Relaxed crystal structures

Cr2Fe4Ge (R-3m), relaxed in r2SCAN:
{"group": "R-3m", "cell": {"a": 4.068, "c": 17.921}, "sites": [["Ge", "3a", 0, 0, 0], ["Cr", "6c", 0, 0, 0.144], ["Fe", "6c", 0, 0, 0.286], ["Fe", "6c", 0, 0, 0.4258]]}
